Relaxed point defects in Al4Ga2SiV4CrO24 (P1)

Each is one defect in a periodic cell, named by the atoms that it adds and removes. Nearby atoms may have rearranged, and its site needn't be the most stable one. Unless it was free, the lattice is the bulk crystal's, which may come from another functional.

One interstitial Cu atom (Al8Cr2CuGa4O48Si2V8, net moment 1 μB), relaxed in r2SCAN with the lattice free:
73
Lattice="4.9602 7.6504 0.0367 3.9581 -1.4635 8.5745 17.9334 7.6621 0.0275" pbc="T T T"
Al 13.169 5.857 0.527
Cu 19.077 10.611 0.457
O 4.606 3.061 0.578
Al 6.649 5.879 0.555
O 4.791 6.117 0.608
O 11.343 6.131 0.588
O 9.51 8.158 0.578
O 15.975 8.176 0.583
O 16.089 10.724 0.582
O 8.496 5.74 1.14
O 19.917 13.398 1.229
V 9.96 6.763 1.324
V 16.419 6.787 1.351
O 6.469 4.586 1.977
O 17.901 12.261 2.029
V 5.044 3.536 2.088
O 6.539 7.466 2.059
V 16.47 11.202 2.108
O 13.083 7.549 2.211
O 19.72 10.208 2.237
Ga 8.273 4.427 2.492
O 13.258 10.181 2.489
Ga 19.737 12.053 2.603
O 10.188 4.47 2.788
O 21.661 12.09 2.892
O 5.399 2.202 3.001
O 10.26 7.057 3.026
O 16.739 9.864 3.034
O 16.711 7.058 3.064
Cr 19.81 8.651 3.124
Cr 13.308 8.717 3.261
O 3.304 0.965 3.913
O 14.726 8.534 4.007
O 8.281 5.371 4.123
Al 5.126 0.797 4.197
O 14.781 5.353 4.176
Al 16.656 8.465 4.274
Al 10.212 5.373 4.45
O 18.539 8.742 4.432
O 12.083 8.678 4.482
Al 21.672 13.064 4.523
O 12.056 5.425 4.584
O 23.515 13.138 4.602
V 7.021 5.349 5.4
V 13.493 5.337 5.433
O 9.972 3.989 5.494
O 10.094 6.922 5.481
O 16.588 6.944 5.538
O 21.493 11.703 5.634
O 5.113 1.837 5.745
O 16.539 9.519 5.794
Ga 7.133 2.042 6.108
Ga 18.56 9.68 6.091
O 7.048 3.847 6.216
O 13.567 3.846 6.249
Si 10.338 2.768 6.44
Si 21.8 10.389 6.447
O 8.994 1.75 6.534
O 13.68 6.622 6.488
O 20.208 6.619 6.47
O 20.456 9.413 6.56
V 10.458 7.195 7.181
V 16.94 7.231 7.247
O 6.891 0.66 7.399
O 18.353 8.312 7.408
Al 13.752 7.97 7.803
Al 20.185 7.96 7.774
O 10.78 3.174 7.906
O 10.911 5.811 7.929
O 17.409 5.81 7.975
O 15.594 7.808 8.027
O 22.056 7.784 8.001
O 22.33 10.699 7.962
